Relaxed structures: amorphous Hf84Si8Ta8 oxide

A learned potential made each cell by melting and quenching, and DFT then relaxed it at 0 K.

A cell of the glass, with its volume free (Hf27O68Si2Ta4), relaxed in r2SCAN+rVV10:
101
Lattice="10.7569 0 0 0 10.7569 0 0 0 10.7569" pbc="T T T"
Hf 0.371 0.581 -0.001
O 5.469 6.452 0.007
O 0.11 5.215 0.404
O 1.009 2.426 0.472
O 3.105 5.289 0.486
Hf 5.175 2.309 0.581
O 7.227 0.952 0.664
O 8.203 5.973 0.753
O 9.637 10.125 0.843
O 0.419 7.692 1.042
O 4.446 0.473 1.103
O 8.545 3.474 1.135
O 1.539 10.131 1.115
O 5.505 4.185 1.304
O 3.276 2.848 1.501
Ta 6.468 6.129 1.521
O 3.835 8.744 1.683
Hf 5.673 9.732 1.813
O 6.63 7.918 1.994
O 10.556 1.237 2.094
Hf 8.6 0.695 2.225
Hf 3.617 4.687 2.349
Hf 0.539 6.005 2.332
Ta 0.058 9.34 2.33
Hf 1.548 2.182 2.624
Si 8.373 3.915 2.702
O 2.444 6.492 2.708
O 1.573 4.181 2.785
O 4.99 6.157 2.996
O 9.766 4.693 3.132
O 6.939 10.7 3.111
O 7.222 4.975 3.198
O 10.369 7.611 3.284
O 9.304 9.903 3.343
Hf 3.809 7.786 3.421
O 8.244 2.478 3.537
O 1.123 10.141 3.698
O 4.654 3.725 3.808
O 4.924 9.461 3.89
O 2.958 1.425 3.952
O 0.57 2.378 4.457
O 7.326 8.206 4.585
O 0.852 5.967 4.777
O 2.448 8.219 4.872
Hf 10.51 4.188 5.026
Hf 5.594 5.294 4.953
Hf 9.181 7.661 4.991
Ta 6.545 9.889 4.953
O 5.795 1.043 5.146
Hf 1.579 0.533 5.29
Hf 4.284 2.411 5.29
O 4.697 7.122 5.278
Hf 7.632 1.97 5.623
Si 1.341 7.28 5.617
O 6.295 3.483 5.749
O 9.048 5.842 5.73
O 8.126 0 5.768
O 3.885 4.539 5.927
O 0.15 8.319 5.987
O 9.352 2.979 6.156
O 2.48 2.107 6.368
Hf 3.855 8.457 6.552
O 5.669 9.415 6.628
O 2.858 10.307 6.578
O 0.073 0.587 6.752
O 0.596 4.231 6.841
O 6.429 5.626 6.856
O 2.257 6.776 6.886
O 8.606 8.256 6.894
Hf 2.492 4.661 7.335
O 4.733 2.279 7.38
O 7.494 2.145 7.63
Hf 10.592 2.438 7.718
Hf 8.094 6.397 7.737
Hf 9.63 9.819 7.687
Hf 6.031 3.781 7.921
Hf 3.217 1.17 8.154
O 4.546 7.722 8.244
O 1.682 2.873 8.566
O 4.224 4.725 8.594
O 7.764 10.36 8.654
Hf 6.101 9.135 8.755
O 10.658 8.745 8.947
O 4.355 10.443 8.877
O 7.601 4.791 9.02
O 9.788 6.063 8.997
O 7.235 7.58 8.979
O 9.937 0.762 9.056
O 1.883 5.54 9.134
O 9.482 3.066 9.367
O 1.96 0.245 9.547
Hf 7.915 1.456 9.479
O 6.299 2.675 9.718
Hf 3.855 6.437 9.677
O 3.765 2.335 9.883
Hf 0.646 7.14 9.877
O 2.539 8.005 10.001
Ta 9.095 4.752 10.33
Hf 2.31 3.626 10.384
O 5.493 9.202 10.626
Hf 3.33 9.825 10.666

A cell of the glass, with its volume free (Hf28O67Si3Ta2), relaxed in r2SCAN+rVV10:
100
Lattice="10.6521 0 0 0 10.6521 0 0 0 10.6521" pbc="T T T"
O 7.753 0.454 0.012
Hf 3.815 8.152 0.022
O 5.22 0.993 0.117
O 8.545 2.919 0.083
O 5.767 3.798 0.109
Si 1.973 1.855 0.167
Hf 9.754 0.364 0.458
Ta 6.745 2.137 0.574
O 0.43 2.059 0.664
O 5.517 9.203 0.769
O 2.941 9.701 0.903
Hf 7.145 5.297 1.023
O 2.942 1.806 1.458
O 8.059 7.176 1.488
O 3.454 4.667 1.644
O 0.109 7.545 1.575
O 9.158 5.085 1.695
Hf 9.86 3.226 1.918
Hf 4.324 0.221 1.971
O 3.391 7.545 2.033
O 0.229 10.161 1.975
O 8.24 9.574 2.08
O 7.176 3.477 2.203
O 6.325 1.245 2.3
O 9.148 1.382 2.311
O 5.92 6.344 2.32
Hf 6.643 8.437 2.304
Hf 1.757 8.878 2.438
O 1.02 3.744 2.66
Hf 9.61 6.698 2.987
Hf 2.989 3.136 3.067
Hf 4.056 6.012 3.097
O 5.321 9.71 3.331
O 2.686 10.465 3.296
O 4.932 3.996 3.539
Hf 9.456 10.378 3.485
O 4.319 1.658 3.585
Ta 6.087 2.574 3.755
O 9.535 3.473 3.962
O 9.662 8.375 4.127
O 2.778 4.89 4.341
O 0.293 6.101 4.265
O 1.924 8.122 4.281
O 6.965 8.18 4.322
O 8.12 5.789 4.405
O 1.889 2.374 4.641
Hf 0.769 4.249 4.758
O 0.38 10.423 4.764
O 4.864 6.2 4.942
Si 8.548 4.295 4.959
O 7.13 3.574 5.138
O 8.139 10.467 5.109
Hf 2.2 0.456 5.195
Hf 6.05 9.883 5.186
O 6.06 1.359 5.389
Hf 0.461 8.286 5.556
Hf 6.658 6.718 5.664
O 4.065 10.333 5.765
O 9.697 4.554 6.088
Hf 3.789 5.193 6.425
O 1.744 4.444 6.533
O 5.621 8.369 6.47
Si 8.584 0.051 6.697
O 1.818 9.501 6.714
O 8.851 1.63 6.862
O 3.109 7.074 6.953
O 4.122 3.113 7.071
O 0.324 6.913 7.052
O 9.846 9.735 7.084
O 1.538 1.334 7.17
O 8.005 6.877 7.223
Hf 5.522 1.727 7.328
O 5.58 5.803 7.341
Hf 3.817 9.013 7.32
O 7.134 10.387 7.441
Hf 9.452 5.563 7.932
Hf 1.833 3.123 8.002
O 7.997 4.235 7.988
O 4.683 0.179 8.219
Hf 0.798 10.34 8.415
O 10.623 3.752 8.513
O 3.031 5.005 8.469
Hf 1.802 6.724 8.537
Hf 8.819 2.591 8.623
Hf 6.565 6.949 8.788
O 6.744 1.949 8.914
O 5.055 8.45 8.985
O 2.408 8.647 9.004
O 10.045 0.991 9.164
O 10.592 6.479 9.471
Hf 6.316 10.196 9.51
O 7.628 8.55 9.626
O 1.955 0.673 9.755
O 8.068 6.005 9.867
O 2.551 3.154 9.989
O 10.361 9.33 10.041
Hf 3.914 4.785 10.367
O 5.403 6.278 10.383
O 2.731 6.477 10.383
Hf 9.403 7.65 10.587

A cell of the glass, with its volume free (Hf28O67Si3Ta2), relaxed in r2SCAN+rVV10:
100
Lattice="10.8168 0 0 0 10.8168 0 0 0 10.8168" pbc="T T T"
Hf 8.514 1.194 0.038
Ta 8.553 4.56 0.116
O 6.402 1.284 0.436
O 6.33 4.57 0.522
O 1.544 0.504 0.848
O 10.213 4.884 0.767
Hf 6.058 10.038 0.834
O 4.102 2.214 1.011
Hf 1.095 5.948 1.055
Hf 2.813 9.695 1.113
Hf 6.375 6.694 1.154
O 8.218 2.958 1.265
Hf 2.094 2.488 1.649
Hf 6.008 2.943 1.604
O 2.206 4.465 1.823
O 7.24 8.418 1.79
O 9.137 0.509 2.009
O 8.038 5.677 1.957
O 0.16 2.332 2.213
O 2.386 6.977 2.159
O 4.454 9.757 2.304
O 10.52 6.824 2.416
O 6.712 0.025 2.73
Hf 0.286 0.184 2.732
O 1.731 9.503 2.799
O 4.827 4.075 2.918
O 5.135 6.669 2.852
Si 9.263 5.933 2.974
Hf 9.206 2.572 3.217
O 2.269 1.208 3.322
O 10.173 9.274 3.27
Hf 8.171 9.466 3.275
O 7.106 2.669 3.418
Hf 3.221 5.433 3.404
O 9.649 4.46 3.498
Hf 1.086 7.796 3.758
Hf 5.137 10.62 4.033
O 8.614 6.978 4.102
O 4.612 1.809 4.242
O 1.269 5.66 4.229
O 10.203 1.086 4.403
O 6.334 8.973 4.352
O 2.569 3.494 4.503
O 3.045 7.228 4.506
Si 2.998 1.926 4.613
Hf 5.859 3.685 4.639
Hf 4.956 7.475 4.682
O 7.395 4.857 5.024
O 4.73 5.389 5.34
O 4.056 9.419 5.307
O 8.407 9.777 5.298
Si 7.964 6.28 5.462
O 0.614 8.121 5.596
Hf 1.246 4.612 5.91
O 2.78 1.073 5.958
O 6.694 7.212 5.959
O 5.833 0.207 6.096
O 10.365 3.704 6.066
Hf 9.575 0.332 6.226
O 8.371 2.036 6.326
O 5.692 3.074 6.571
O 9.082 6.273 6.608
Hf 6.815 9.244 6.602
O 2.922 4.138 6.998
Hf 3.711 10.483 7.116
Hf 4.87 4.753 7.442
O 1.18 5.95 7.416
O 10.368 9.647 7.415
Hf 6.729 1.572 7.483
Hf 0.742 7.925 7.514
O 7.962 10.667 7.649
O 10.474 1.299 7.768
Hf 9.589 3.125 7.789
O 2.52 8.911 7.842
O 5.081 9.063 7.836
O 6.602 5.414 8.039
O 7.57 8.3 8.24
O 4.992 0.949 8.413
O 0.715 3.368 8.427
Hf 8.234 6.436 8.449
O 3.878 6.164 8.579
O 2.538 0.778 8.818
Hf 2.253 4.482 8.904
O 7.789 2.229 9.033
O 10.048 7.652 8.996
Hf 9.101 9.436 9.016
O 4.235 3.442 9.105
O 9.082 4.662 9.064
Hf 3.963 8.013 9.22
Hf 0.652 1.448 9.543
Ta 3.917 1.651 9.861
O 1.647 5.919 10.066
O 10.136 10.807 10.119
O 9.947 2.541 10.275
O 2.125 2.751 10.401
O 7.704 10.094 10.447
O 7.866 6.386 10.471
O 2.492 8.42 10.519
O 4.262 10.595 10.666
O 5.346 8.03 10.782
